Relaxed structures: SrSn2

In SrSn2, every Sr atom was replaced by Ca or La. Each began in the structure of SrSn2, and the atoms and the lattice relaxed within its symmetry.

SrSn2 (P-3m1), relaxed in LDA (VASP):
{"group": "P-3m1", "cell": {"a": 4.524, "c": 5.213}, "sites": [["Sn", "2d", "1/3", "2/3", 0.3838], ["Sr", "1a", 0, 0, 0]]}

SrSn2 (P-3m1), relaxed in SG4 (VASP):
{"group": "P-3m1", "cell": {"a": 4.572, "c": 5.284}, "sites": [["Sn", "2d", "1/3", "2/3", 0.3861], ["Sr", "1a", 0, 0, 0]]}

SrSn2 (P-3m1), relaxed in vdW-DF2 (SIESTA):
{"group": "P-3m1", "cell": {"a": 4.777, "c": 5.617}, "sites": [["Sn", "2d", "1/3", "2/3", 0.3791], ["Sr", "1a", 0, 0, 0]]}

CaSn2 (P-3m1), relaxed in SG4 (VASP):
{"group": "P-3m1", "cell": {"a": 4.479, "c": 5.062}, "sites": [["Ca", "1a", 0, 0, 0], ["Sn", "2d", "1/3", "2/3", 0.3735]]}

CaSn2 (P-3m1), relaxed in HSE06 (our DFT code):
{"group": "P-3m1", "cell": {"a": 4.47, "c": 5.301}, "sites": [["Ca", "1a", 0, 0, 0], ["Sn", "2d", "1/3", "2/3", 0.3788]]}

CaSn2 (P-3m1), relaxed in vdW-DF2 (SIESTA):
{"group": "P-3m1", "cell": {"a": 4.679, "c": 5.383}, "sites": [["Ca", "1a", 0, 0, 0], ["Sn", "2d", "1/3", "2/3", 0.3669]]}

LaSn2 (P-3m1), unstable to distortion according to a learned potential, relaxed in LDA (VASP):
{"group": "P-3m1", "cell": {"a": 4.846, "c": 4.176}, "sites": [["La", "1a", 0, 0, 0], ["Sn", "2d", "1/3", "2/3", 0.424]]}

LaSn2 (P-3m1), unstable to distortion according to a learned potential, relaxed in SG4 (VASP):
{"group": "P-3m1", "cell": {"a": 4.918, "c": 4.124}, "sites": [["La", "1a", 0, 0, 0], ["Sn", "2d", "1/3", "2/3", 0.4435]]}

LaSn2 (P-3m1), unstable to distortion according to a learned potential, relaxed in r2SCAN (our DFT code):
{"group": "P-3m1", "cell": {"a": 4.871, "c": 4.462}, "sites": [["La", "1a", 0, 0, 0], ["Sn", "2d", "1/3", "2/3", 0.4174]]}

LaSn2 (P-3m1), unstable to distortion according to a learned potential, relaxed in HSE06 (our DFT code):
{"group": "P-3m1", "cell": {"a": 4.928, "c": 4.301}, "sites": [["La", "1a", 0, 0, 0], ["Sn", "2d", "1/3", "2/3", 0.4384]]}

LaSn2 (P-3m1), unstable to distortion according to a learned potential, relaxed in vdW-DF2 (SIESTA):
{"group": "P-3m1", "cell": {"a": 5.088, "c": 4.669}, "sites": [["La", "1a", 0, 0, 0], ["Sn", "2d", "1/3", "2/3", 0.3853]]}

LaSn2 (P-3m1), held on the lattice of SrSn2, relaxed in PBEsol (our DFT code):
{"group": "P-3m1", "cell": {"a": 4.567, "c": 5.302}, "sites": [["La", "1a", 0, 0, 0], ["Sn", "2d", "1/3", "2/3", 0.3849]]}

LaSn2 (P-3m1), held on the lattice of SrSn2, relaxed in SG4 (VASP):
{"group": "P-3m1", "cell": {"a": 4.572, "c": 5.284}, "sites": [["La", "1a", 0, 0, 0], ["Sn", "2d", "1/3", "2/3", 0.3883]]}

LaSn2 (P-3m1), held on the lattice of SrSn2, relaxed in r2SCAN (our DFT code):
{"group": "P-3m1", "cell": {"a": 4.582, "c": 5.469}, "sites": [["La", "1a", 0, 0, 0], ["Sn", "2d", "1/3", "2/3", 0.3841]]}

LaSn2 (P-3m1), held on the lattice of SrSn2, relaxed in HSE06 (our DFT code):
{"group": "P-3m1", "cell": {"a": 4.57, "c": 5.494}, "sites": [["La", "1a", 0, 0, 0], ["Sn", "2d", "1/3", "2/3", 0.3858]]}

LaSn2 (P-3m1), held on the lattice of SrSn2, relaxed in vdW-DF2 (SIESTA):
{"group": "P-3m1", "cell": {"a": 4.777, "c": 5.618}, "sites": [["La", "1a", 0, 0, 0], ["Sn", "2d", "1/3", "2/3", 0.3659]]}
